Relaxed surfaces of PdPb2 (I4/mcm)

Miller indices refer to the conventional cell with roughly a = 6.9 Å, c = 5.8 Å. A slab's termination, or an adsorbate's site, needn't be the most stable one. Unless it was free, the lattice is the bulk crystal's, which may come from another functional.

A (110) slab with H added as an adsorbate (1 H, 16 Pb and 8 Pd atoms), relaxed in r2SCAN with the first 14 atoms held:
25
Lattice="5.7206 0 0 -0.3806 10.1187 0 0 0 24.2179" pbc="T T F"
Pb 1.818 7.947 6.232
Pb 4.666 9.761 6.232
Pb 2.125 1.303 7.374
Pb 4.741 6.286 7.374
Pd 4.965 1.327 8.539
Pd 1.9 6.262 8.539
Pd 0.382 8.854 8.553
Pd 3.433 3.794 8.655
Pb 0.572 3.794 9.221
Pb 3.242 8.854 9.188
Pb 0.761 0.485 10.859
Pb 3.422 2.049 10.859
Pb 3.443 5.54 10.859
Pb 0.384 7.104 10.859
Pb 0.674 3.759 12.487
Pb 3.163 8.87 12.567
Pd 3.538 3.842 13.135
Pd 1.875 6.259 13.154
Pd 0.268 8.839 13.176
Pd 4.947 1.3 13.295
H 4.344 2.659 14.142
Pb 4.681 6.269 14.357
Pb 1.971 1.135 14.489
Pb 1.727 7.867 15.501
Pb 4.533 9.615 15.571

A (110) slab with CO added as an adsorbate (1 C, 1 O, 16 Pb and 8 Pd atoms), relaxed in r2SCAN with the first 14 atoms held:
26
Lattice="5.7206 0 0 -0.3806 10.1187 0 0 0 24.2179" pbc="T T F"
Pb 1.818 7.947 6.232
Pb 4.666 9.761 6.232
Pb 2.125 1.303 7.374
Pb 4.741 6.286 7.374
Pd 4.965 1.327 8.539
Pd 1.9 6.262 8.539
Pd 0.382 8.854 8.553
Pd 3.433 3.794 8.655
Pb 0.572 3.794 9.221
Pb 3.242 8.854 9.188
Pb 0.761 0.485 10.859
Pb 3.422 2.049 10.859
Pb 3.443 5.54 10.859
Pb 0.384 7.104 10.859
Pb 0.407 3.859 12.457
Pb 3.388 8.796 12.602
Pd 4.995 1.336 13.141
Pd 3.282 3.761 13.18
Pd 0.576 8.847 13.18
Pd 2.001 6.239 13.517
Pb 2.235 1.283 14.315
Pb 5.052 6.633 14.65
C 2.524 4.74 14.797
Pb 4.847 9.957 15.533
Pb 2.045 8.244 15.67
O 2.348 4.495 15.926

A (110) slab with CO added as an adsorbate (1 C, 1 O, 16 Pb and 8 Pd atoms), relaxed in r2SCAN with the first 14 atoms held:
26
Lattice="5.7206 0 0 -0.3806 10.1187 0 0 0 24.2179" pbc="T T F"
Pb 1.818 7.947 6.232
Pb 4.666 9.761 6.232
Pb 2.125 1.303 7.374
Pb 4.741 6.286 7.374
Pd 4.965 1.327 8.539
Pd 1.9 6.262 8.539
Pd 0.382 8.854 8.553
Pd 3.433 3.794 8.655
Pb 0.572 3.794 9.221
Pb 3.242 8.854 9.188
Pb 0.761 0.485 10.859
Pb 3.422 2.049 10.859
Pb 3.443 5.54 10.859
Pb 0.384 7.104 10.859
Pb 0.561 3.793 12.474
Pb 3.255 8.842 12.524
Pd 4.981 1.291 13.141
Pd 1.884 6.291 13.141
Pd 0.394 8.856 13.156
Pd 3.417 3.785 13.301
Pb 2.061 1.121 14.349
Pb 4.849 6.471 14.372
C 3.357 3.844 15.235
Pb 1.891 7.937 15.516
Pb 4.63 9.78 15.519
O 3.295 3.874 16.38

A (110) slab (16 Pb and 8 Pd atoms), relaxed in r2SCAN with the first 14 atoms held:
24
Lattice="5.7206 0 0 -0.3806 10.1187 0 0 0 24.2179" pbc="T T F"
Pb 1.818 7.947 6.232
Pb 4.666 9.761 6.232
Pb 2.125 1.303 7.374
Pb 4.741 6.286 7.374
Pd 4.965 1.327 8.539
Pd 1.9 6.262 8.539
Pd 0.382 8.854 8.553
Pd 3.433 3.794 8.655
Pb 0.572 3.794 9.221
Pb 3.242 8.854 9.188
Pb 0.761 0.485 10.859
Pb 3.422 2.049 10.859
Pb 3.443 5.54 10.859
Pb 0.384 7.104 10.859
Pb 0.578 3.792 12.525
Pb 3.242 8.855 12.543
Pd 3.44 3.797 13.058
Pd 4.972 1.328 13.175
Pd 1.895 6.261 13.175
Pd 0.38 8.853 13.16
Pb 2.127 1.294 14.336
Pb 4.737 6.29 14.332
Pb 1.818 7.95 15.485
Pb 4.665 9.756 15.487
